Relaxed surfaces of BaTe (Fm-3m)

Miller indices refer to the conventional cell with roughly a = 7.0 Å. A slab's termination, or an adsorbate's site, needn't be the most stable one. Unless it was free, the lattice is the bulk crystal's, which may come from another functional.

A (111) slab (8 Ba and 8 Te atoms), relaxed in r2SCAN+rVV10:
16
Lattice="4.9666 0 0 0 8.6024 0 0 0 32.0209" pbc="T T F"
Ba 0 8.494 8.393
Te 2.483 1.405 9.874
Te 0 5.761 9.98
Ba 0 2.941 11.919
Ba 2.483 7.107 12.005
Te 0 0.041 13.979
Te 2.483 4.263 13.993
Ba 2.483 1.418 16.011
Ba 0 5.751 16.01
Te 0 2.905 18.028
Te 2.483 7.128 18.042
Ba 0 0.062 20.016
Ba 2.483 4.228 20.102
Te 2.483 1.407 22.041
Te 0 5.763 22.147
Ba 2.483 7.278 23.628

A (100) slab (6 Ba and 6 Te atoms), relaxed in r2SCAN+rVV10 with the first 4 atoms held:
12
Lattice="4.9666 0 0 0 4.9666 0 0 0 33.3597" pbc="T T F"
Ba 0 0 14.924
Te 2.483 2.483 14.924
Te 0 0 18.436
Ba 2.483 2.483 18.436
Te 2.483 2.483 7.901
Ba 0 0 7.982
Te 0 0 11.421
Ba 2.483 2.483 11.402
Te 2.483 2.483 21.939
Ba 0 0 21.957
Ba 2.483 2.483 25.377
Te 0 0 25.459
